Relaxed point defects in LiInMgBeTe4 (I-4)

Each is one defect in a periodic cell, named by the atoms that it adds and removes. Nearby atoms may have rearranged, and its site needn't be the most stable one. Unless it was free, the lattice is the bulk crystal's, which may come from another functional.

One Li vacancy (Be12In12Li11Mg12Te48, charge -1), relaxed in r2SCAN+rVV10:
95
Lattice="-9.3736 -9.3736 -6.1075 9.3736 -9.3736 -6.1075 6.249 -6.249 12.2151" pbc="T T T"
Te 1.579 -17.482 -10.684
Mg 0.039 -15.681 -9.228
Te 1.743 -20.212 -7.75
Te 1.744 -13.976 -7.76
Te -4.515 -13.95 -7.726
In 0.002 -18.743 -6.132
Li 3.131 -15.617 -6.111
In 0.006 -12.513 -6.127
In 6.297 -12.442 -6.066
Te 7.796 -10.641 -4.576
Te 4.779 -20.503 -4.465
Te 1.463 -17.005 -4.482
Te -1.462 -14.242 -4.482
Te 4.8 -14.229 -4.488
Te -4.8 -10.765 -4.489
Te 1.463 -10.766 -4.487
Te -1.462 -7.985 -4.476
Te 4.8 -7.982 -4.488
Mg 3.121 -18.752 -3.05
Be -0.001 -15.624 -3.053
Mg -3.136 -12.492 -3.067
Mg 3.134 -12.505 -3.057
Mg 9.337 -12.44 -3.117
Be -0.001 -9.378 -3.057
Be 6.288 -9.398 -3.101
Be -6.284 -9.347 -3.098
Mg 3.144 -6.25 -3.062
Be 6.245 -15.615 -3.048
Mg -3.128 -6.234 -3.041
Te -1.386 -17.084 -1.625
Te 4.861 -17.081 -1.619
Te 1.38 -14.157 -1.626
Te 7.645 -14.147 -1.64
Te -1.388 -10.837 -1.627
Te 4.887 -10.842 -1.649
Te -4.881 -7.912 -1.643
Te 1.386 -7.913 -1.634
Te 7.63 -7.905 -1.645
Te -1.389 -4.579 -1.62
Te 4.984 -23.415 -1.532
In 3.185 -21.913 -0.042
Li 6.249 -18.756 0.007
Li 0.004 -18.749 0.005
In 3.108 -15.629 0.014
In 9.387 -15.603 0.003
Li -0.011 -12.502 0.012
Li 6.252 -12.5 -0.002
Li 12.489 -12.495 -0.005
In -3.149 -9.377 0.002
In 3.138 -9.386 -0.018
Li 6.248 -6.252 -0.011
Li 0 -6.244 0.004
In 3.068 -3.083 -0.048
Te 4.587 -20.144 1.632
Te 7.92 -17.357 1.626
Te -1.663 -13.882 1.643
Te 4.583 -13.88 1.63
Te 1.668 -11.113 1.629
Te 7.919 -11.111 1.624
Te -1.673 -7.636 1.63
Te 4.584 -7.634 1.626
Te 1.662 -4.85 1.629
Te 1.644 -17.358 1.653
Te 10.857 -13.884 1.652
Be 3.117 -6.24 3.045
Be 3.124 -18.758 3.051
Be 9.389 -18.745 3.054
Mg -0.065 -15.662 3.122
Mg 6.253 -15.621 3.055
Mg 12.558 -15.588 3.123
Be -3.154 -12.532 3.095
Be 3.115 -12.506 3.065
Be 9.385 -12.489 3.057
Mg -0.01 -9.38 3.066
Mg 6.249 -9.375 3.053
Te 4.506 -17.284 4.477
Te 10.773 -17.288 4.477
Te 1.723 -13.961 4.478
Te 7.993 -13.951 4.482
Te -1.737 -11.046 4.487
Te 4.506 -11.035 4.485
Te 10.769 -11.041 4.494
Te 1.745 -7.708 4.476
Te 4.509 -4.79 4.478
Li 3.113 -15.618 6.107
Li 9.389 -15.625 6.104
In 6.261 -12.482 6.124
Li 3.121 -9.37 6.119
In 6.244 -6.249 6.128
In -0.047 -12.554 6.153
Te 1.451 -10.768 7.725
Te 7.717 -10.739 7.76
Te 4.78 -7.995 7.752
Be 6.276 -9.339 9.208
Te 7.509 -7.83 10.689

Li in place of one Be atom (Be11In12Li13Mg12Te48, charge -1), relaxed in r2SCAN+rVV10:
96
Lattice="-9.3736 -9.3736 -6.1075 9.3736 -9.3736 -6.1075 6.249 -6.249 12.2151" pbc="T T T"
Te 1.643 -17.36 -10.582
Mg -0.004 -15.614 -9.139
Te 1.75 -20.264 -7.795
Te -4.53 -13.952 -7.791
Te 1.72 -13.933 -7.732
Li 3.153 -15.632 -6.174
In 0.068 -18.777 -6.123
In -0.071 -12.473 -6.122
In 6.232 -12.509 -6.1
Li 3.118 -9.378 -6.082
Te 1.605 -17.101 -4.594
Te -1.597 -14.158 -4.592
Te 4.807 -20.525 -4.482
Te 4.77 -14.25 -4.478
Te 1.453 -10.769 -4.49
Te 7.708 -10.76 -4.489
Te -4.8 -10.746 -4.509
Te -1.452 -8.005 -4.487
Te 4.798 -7.996 -4.476
Mg 3.15 -18.766 -3.082
Li 0.009 -15.627 -3.051
Be 6.232 -15.636 -3.055
Mg -3.147 -12.496 -3.08
Mg 9.37 -12.525 -3.089
Be -6.258 -9.389 -3.079
Be 0.001 -9.4 -3.055
Mg -3.111 -6.258 -3.074
Mg 3.106 -6.276 -3.053
Mg 3.141 -12.476 -3.027
Be 6.275 -9.359 -3.047
Te -4.846 -7.934 -1.677
Te 4.864 -23.334 -1.62
Te 4.861 -17.081 -1.616
Te 7.621 -14.161 -1.642
Te -1.381 -10.86 -1.628
Te 4.895 -10.812 -1.628
Te 1.375 -7.938 -1.622
Te 7.662 -7.927 -1.618
Te -1.391 -4.605 -1.608
Te -1.48 -17.222 -1.521
Te 1.477 -14.02 -1.517
Li 6.209 -6.239 -0.059
In 3.118 -21.859 -0.001
Li 6.238 -18.743 -0.002
In 3.158 -15.551 0.013
In 9.371 -15.608 -0.004
Li 6.263 -12.485 0
In -3.131 -9.396 -0.015
In 3.129 -9.386 0.013
Li -0.005 -6.275 0
In 3.129 -3.136 -0.014
Li -0.002 -0.004 -0.001
Li 0.005 -12.479 0.062
Te 4.586 -20.128 1.633
Te 7.912 -17.359 1.62
Te 1.677 -17.342 1.596
Te -1.682 -13.92 1.623
Te 10.833 -13.873 1.633
Te 7.922 -11.109 1.618
Te -1.678 -7.643 1.624
Te 4.593 -7.633 1.625
Te 1.667 -4.892 1.604
Te 4.634 -13.845 1.668
Te 1.663 -11.094 1.677
Be 3.114 -18.72 3.028
Mg -0.004 -15.641 3.033
Be -3.112 -12.525 3.049
Be 9.357 -18.75 3.056
Mg 6.274 -15.6 3.06
Mg 12.47 -15.618 3.087
Be 3.124 -12.504 3.075
Be 9.371 -12.482 3.056
Mg -0.012 -9.361 3.074
Mg 6.23 -9.396 3.077
Be 3.136 -6.248 3.052
Te 4.496 -17.237 4.425
Te 10.729 -17.289 4.496
Te 1.724 -13.973 4.477
Te 8.019 -13.953 4.5
Te -1.756 -11.042 4.484
Te 4.477 -11.045 4.503
Te 10.755 -11.022 4.479
Te 1.743 -7.7 4.483
Te 4.507 -4.8 4.491
Li 3.124 -15.62 6.097
In -0.011 -12.505 6.109
In 6.247 -12.495 6.105
Li 3.11 -9.368 6.121
In 6.215 -6.32 6.121
Li 3.127 -3.135 6.098
Li 9.357 -9.408 6.154
Te 1.452 -10.76 7.739
Te 7.686 -10.78 7.775
Te 4.729 -7.999 7.797
Be 6.223 -9.381 9.182
Te 7.623 -7.918 10.588

Mg in place of one In atom (Be12In11Li12Mg13Te48, charge -1), relaxed in r2SCAN+rVV10:
96
Lattice="-9.3736 -9.3736 -6.1075 9.3736 -9.3736 -6.1075 6.249 -6.249 12.2151" pbc="T T T"
Te 1.662 -17.376 -10.574
Mg -0.048 -15.667 -9.129
Te 1.728 -20.176 -7.723
Te -4.509 -13.967 -7.74
Te 1.737 -13.979 -7.744
Li 3.098 -15.655 -6.078
In -0.004 -12.519 -6.11
In 6.253 -12.486 -6.093
Li 3.114 -9.393 -6.107
Li 9.366 -9.37 -6.101
Te 4.765 -20.488 -4.469
Te 1.423 -17.017 -4.496
Te -1.464 -14.244 -4.468
Te 4.782 -14.244 -4.482
Te -4.767 -10.756 -4.505
Te 1.454 -10.77 -4.477
Te 7.707 -10.745 -4.465
Te -1.463 -7.99 -4.473
Te 4.762 -7.995 -4.503
Mg 3.079 -18.702 -3.084
Be 0.044 -15.628 -3.064
Mg -3.131 -12.504 -3.06
Mg 3.124 -6.254 -3.061
Be 6.246 -15.62 -3.05
Mg 3.126 -12.502 -3.042
Mg 9.414 -12.459 -3.023
Be -6.254 -9.425 -3.047
Be -0.002 -9.38 -3.049
Be 6.25 -9.32 -3.045
Mg -3.134 -6.253 -3.044
Te 4.856 -23.332 -1.626
Te -1.374 -17.087 -1.641
Te 4.868 -17.089 -1.626
Te 1.374 -14.139 -1.606
Te 7.63 -14.148 -1.641
Te -1.388 -10.839 -1.623
Te 4.867 -10.828 -1.64
Te -4.873 -7.919 -1.635
Te 1.38 -7.913 -1.625
Te 7.638 -7.943 -1.61
Te -1.387 -4.583 -1.629
Li 6.244 -18.75 -0.002
In 3.121 -15.621 -0.008
In 9.364 -15.61 -0.004
Li -0.006 -12.491 0.017
Li 6.268 -12.472 0.021
Li 12.457 -12.473 -0.024
In -3.144 -9.381 0.003
In 3.141 -9.369 0.001
Mg 9.369 -9.375 -0.002
Li 6.27 -6.275 -0.023
Li -0.008 -6.25 0
In 3.126 -3.132 0.003
Te 4.591 -20.13 1.625
Te 1.659 -17.369 1.623
Te 7.909 -17.368 1.624
Te -1.675 -13.887 1.63
Te 4.586 -13.881 1.624
Te 10.823 -13.882 1.637
Te 1.667 -11.106 1.633
Te 7.939 -11.108 1.608
Te -1.669 -7.637 1.628
Te 4.597 -7.636 1.642
Te 1.653 -4.873 1.625
Be 3.123 -18.755 3.048
Mg -0.005 -15.628 3.05
Mg 6.248 -15.622 3.05
Be 9.319 -12.495 3.042
Mg 6.29 -9.421 3.021
Be 3.124 -6.251 3.05
Be 9.363 -18.759 3.054
Mg 12.484 -15.618 3.053
Be -3.141 -12.499 3.05
Be 3.128 -12.497 3.055
Mg -0.004 -9.374 3.056
Te 4.513 -17.292 4.47
Te 10.749 -17.294 4.474
Te 1.74 -13.962 4.472
Te 7.987 -13.984 4.496
Te -1.748 -11.04 4.477
Te 4.499 -11.028 4.484
Te 10.744 -11.04 4.46
Te 1.737 -7.71 4.481
Te 4.494 -4.785 4.482
Li 3.136 -15.622 6.094
In -0.015 -12.514 6.111
In 6.242 -12.503 6.097
In 12.478 -12.483 6.107
Li 3.117 -9.374 6.112
Li 9.37 -9.38 6.096
In 6.249 -6.262 6.09
Te 1.454 -10.762 7.732
Te 7.704 -10.759 7.734
Te 4.78 -7.989 7.741
Be 6.244 -9.373 9.16
Te 7.627 -7.913 10.589
